Relaxed structures: Pnnm PtGe2(101) on Fm-3m MgO(100)

2 cells of PtGe2(101) on 9 of MgO(100), with [11-1] along [011]; the film is strained by +1.0% and −2.9% in the plane and +0.8% along its normal. The learned potential PET-MAD placed the film on the substrate, for up to three pairs of terminations. DFT then relaxed up to 6 Å on each side of the interface, with the rest of the substrate held and the rest of the film rigid, and the same atoms of each slab alone.

The interface (40 Ge, 81 Mg, 81 O and 20 Pt atoms), relaxed in r2SCAN+rVV10:
222
Lattice="8.8772 0 0 0 8.8772 0 0 0 44.8" pbc="T T F"
Mg 2.956 0 7.199
Mg 5.915 0 7.199
Mg 8.875 0 7.199
O 1.477 1.479 7.183
O 4.436 1.479 7.183
O 7.396 1.479 7.183
Mg 2.956 2.959 7.199
Mg 5.915 2.959 7.199
Mg 8.875 2.959 7.199
O 1.477 4.438 7.183
O 4.436 4.438 7.183
O 7.396 4.438 7.183
Mg 2.956 5.918 7.199
Mg 5.915 5.918 7.199
Mg 8.875 5.918 7.199
O 1.477 7.397 7.183
O 4.436 7.397 7.183
O 7.396 7.397 7.183
O 2.956 -0.001 9.306
O 5.915 -0.001 9.306
O 8.874 -0.001 9.306
Mg 1.477 1.479 9.287
Mg 4.436 1.479 9.287
Mg 7.395 1.479 9.287
O 2.956 2.958 9.306
O 5.915 2.958 9.306
O 8.874 2.958 9.306
Mg 1.477 4.439 9.287
Mg 4.436 4.439 9.287
Mg 7.395 4.439 9.287
O 2.956 5.918 9.306
O 5.915 5.918 9.306
O 8.874 5.918 9.306
Mg 1.477 7.397 9.287
Mg 4.436 7.397 9.287
Mg 7.395 7.397 9.287
Mg 2.957 0 11.382
Mg 5.916 0 11.382
Mg 8.875 0 11.382
O 1.478 1.479 11.399
O 4.437 1.479 11.399
O 7.396 1.479 11.399
Mg 2.957 2.959 11.382
Mg 5.916 2.959 11.382
Mg 8.875 2.959 11.382
O 1.478 4.438 11.399
O 4.437 4.438 11.399
O 7.396 4.438 11.399
Mg 2.957 5.918 11.382
Mg 5.916 5.918 11.382
Mg 8.875 5.918 11.382
O 1.478 7.397 11.399
O 4.437 7.397 11.399
O 7.396 7.397 11.399
O 0 0 13.482
O 2.959 0 13.482
O 5.918 0 13.482
Mg 1.48 1.48 13.482
Mg 4.439 1.48 13.482
Mg 7.398 1.48 13.482
O 0 2.959 13.482
O 2.959 2.959 13.482
O 5.918 2.959 13.482
Mg 1.48 4.439 13.482
Mg 4.439 4.439 13.482
Mg 7.398 4.439 13.482
O 0 5.918 13.482
O 2.959 5.918 13.482
O 5.918 5.918 13.482
Mg 1.48 7.398 13.482
Mg 4.439 7.398 13.482
Mg 7.398 7.398 13.482
Mg 0 0 15.574
Mg 2.959 0 15.574
Mg 5.918 0 15.574
O 1.48 1.48 15.574
O 4.439 1.48 15.574
O 7.398 1.48 15.574
Mg 0 2.959 15.574
Mg 2.959 2.959 15.574
Mg 5.918 2.959 15.574
O 1.48 4.439 15.574
O 4.439 4.439 15.574
O 7.398 4.439 15.574
Mg 0 5.918 15.574
Mg 2.959 5.918 15.574
Mg 5.918 5.918 15.574
O 1.48 7.398 15.574
O 4.439 7.398 15.574
O 7.398 7.398 15.574
O 0 0 17.666
O 2.959 0 17.666
O 5.918 0 17.666
Mg 1.48 1.48 17.666
Mg 4.439 1.48 17.666
Mg 7.398 1.48 17.666
O 0 2.959 17.666
O 2.959 2.959 17.666
O 5.918 2.959 17.666
Mg 1.48 4.439 17.666
Mg 4.439 4.439 17.666
Mg 7.398 4.439 17.666
O 0 5.918 17.666
O 2.959 5.918 17.666
O 5.918 5.918 17.666
Mg 1.48 7.398 17.666
Mg 4.439 7.398 17.666
Mg 7.398 7.398 17.666
Mg 2.962 0.001 19.767
O 1.477 1.479 19.768
O 4.446 1.48 19.767
O 7.399 1.48 19.762
Mg 0.003 2.961 19.767
Mg 2.961 2.958 19.769
Mg 5.919 2.962 19.765
O 1.478 4.435 19.767
O 4.445 4.436 19.767
O 7.399 4.435 19.77
Mg 0 5.916 19.769
Mg 2.962 5.916 19.766
Mg 5.922 5.917 19.77
O 1.478 7.399 19.765
O 4.446 7.399 19.765
O 7.399 7.4 19.768
Mg 0.003 8.875 19.765
Mg 5.919 8.875 19.764
Mg 7.401 1.48 21.83
O 2.971 5.917 21.85
O 5.939 0.009 21.886
O 8.862 0.015 21.881
Mg 1.487 1.48 21.874
Mg 4.441 1.482 21.872
O 5.94 2.948 21.888
O 8.862 2.941 21.889
O 2.964 2.959 21.858
Mg 1.488 4.44 21.871
Mg 4.437 4.439 21.869
Mg 7.403 4.439 21.882
O 5.92 5.918 21.874
O 8.875 5.916 21.86
Mg 1.488 7.391 21.862
Mg 4.439 7.393 21.862
Mg 7.404 7.393 21.876
O 2.968 8.874 21.851
O 4.455 1.477 23.935
O 1.494 4.448 23.939
O 1.499 7.386 23.921
Mg 2.972 0.001 23.957
O 1.481 1.471 23.954
Mg 0.063 3.003 23.999
Mg 2.961 2.954 23.994
Mg 5.867 2.997 23.996
O 4.434 4.447 23.971
O 7.4 4.433 23.985
Mg 0.017 5.919 23.985
Mg 2.952 5.917 23.967
Mg 5.921 5.92 23.996
O 4.438 7.392 23.978
O 7.402 7.403 23.976
Mg 0.062 8.825 23.978
Mg 5.872 8.836 23.984
O 7.386 1.477 24.213
Ge 7.456 1.428 26.22
Ge 1.749 0.283 26.788
Pt 8.36 3.619 26.828
Pt 3.958 8.078 26.801
Pt 8.401 8.092 26.763
Pt 3.984 3.659 26.861
Ge 6.186 4.734 27.046
Ge 5.085 1.401 27.146
Ge 1.754 2.705 27.125
Ge 2.815 5.833 27.095
Ge 6.197 7.155 27.236
Ge 0.394 5.851 27.266
Ge 7.935 2.804 29.111
Ge 0.279 8.46 29.108
Ge 4.7 4.002 29.211
Ge 3.58 7.343 29.152
Pt 5.76 1.75 29.606
Pt 1.343 1.803 29.557
Pt 1.362 6.217 29.611
Pt 5.827 6.216 29.601
Ge 3.553 0.758 30.023
Ge 2.38 3.996 30.011
Ge 8.03 5.129 29.995
Ge 6.846 8.456 29.963
Ge 0.079 1.896 31.747
Ge 4.518 6.334 31.747
Ge 5.707 3.059 31.764
Ge 1.269 7.498 31.764
Pt 2.325 0.825 32.215
Pt 6.765 0.826 32.214
Pt 2.326 5.265 32.214
Pt 6.764 5.264 32.215
Ge 3.379 3.031 32.664
Ge 0.133 4.195 32.679
Ge 7.817 7.47 32.664
Ge 4.571 8.633 32.679
Ge 1.104 0.858 34.429
Ge 6.734 2.048 34.434
Ge 5.543 5.296 34.429
Ge 2.295 6.487 34.434
Pt 3.32 4.274 34.873
Pt 7.758 4.276 34.871
Pt 3.319 8.714 34.871
Pt 7.758 8.713 34.873
Ge 4.416 2.041 35.287
Ge 1.113 3.175 35.287
Ge 8.854 6.48 35.287
Ge 5.552 7.614 35.287
Ge 8.572 0.266 37.323
Ge 7.323 3.453 37.319
Ge 4.133 4.705 37.323
Ge 2.884 7.892 37.319
Ge 6.152 0.274 37.649
Ge 2.878 1.431 37.649
Pt 0.685 2.484 37.599
Pt 5.103 2.466 37.601
Ge 1.714 4.712 37.649
Ge 7.317 5.87 37.649
Pt 0.665 6.904 37.601
Pt 5.124 6.922 37.599

The strained slab of Pnnm PtGe2(101) alone (40 Ge and 20 Pt atoms), relaxed in r2SCAN+rVV10:
60
Lattice="8.8772 0 0 0 8.8772 0 0 0 24" pbc="T T F"
Ge 1.838 0.207 6.603
Ge 7.418 1.347 6.603
Pt 4.066 3.595 6.648
Pt 8.468 3.56 6.647
Ge 6.277 4.646 6.603
Ge 2.979 5.786 6.602
Pt 4.029 7.998 6.647
Pt 8.504 8.034 6.648
Ge 5.003 1.334 6.936
Ge 1.851 2.622 6.934
Ge 0.564 5.773 6.936
Ge 6.29 7.061 6.934
Ge 8.07 2.809 8.947
Ge 3.631 7.248 8.947
Ge 4.818 3.989 8.951
Ge 0.379 8.428 8.951
Pt 5.869 1.72 9.358
Pt 1.464 1.754 9.356
Pt 1.431 6.158 9.358
Pt 5.903 6.192 9.356
Ge 3.66 0.689 9.785
Ge 2.496 3.964 9.777
Ge 8.099 5.127 9.785
Ge 6.935 8.402 9.777
Ge 0.164 1.844 11.526
Ge 5.792 3.008 11.543
Ge 4.603 6.283 11.526
Ge 1.353 7.446 11.543
Pt 2.41 0.773 11.994
Pt 6.849 0.774 11.994
Pt 2.411 5.213 11.994
Pt 6.848 5.212 11.994
Ge 3.463 2.98 12.444
Ge 7.902 7.418 12.444
Ge 0.217 4.143 12.458
Ge 4.656 8.582 12.458
Ge 1.189 0.806 14.208
Ge 6.818 1.997 14.214
Ge 5.628 5.245 14.208
Ge 2.38 6.435 14.214
Pt 3.404 4.223 14.652
Pt 7.842 4.224 14.65
Pt 3.403 8.663 14.65
Pt 7.843 8.661 14.652
Ge 4.5 1.99 15.067
Ge 1.198 3.124 15.066
Ge 0.062 6.428 15.067
Ge 5.636 7.563 15.066
Ge 8.656 0.214 17.102
Ge 7.407 3.401 17.098
Ge 4.218 4.653 17.102
Ge 2.969 7.84 17.098
Ge 6.237 0.222 17.428
Ge 2.963 1.379 17.428
Pt 0.77 2.432 17.379
Pt 5.188 2.414 17.38
Ge 1.798 4.661 17.428
Ge 7.401 5.818 17.428
Pt 0.749 6.853 17.38
Pt 5.208 6.871 17.379
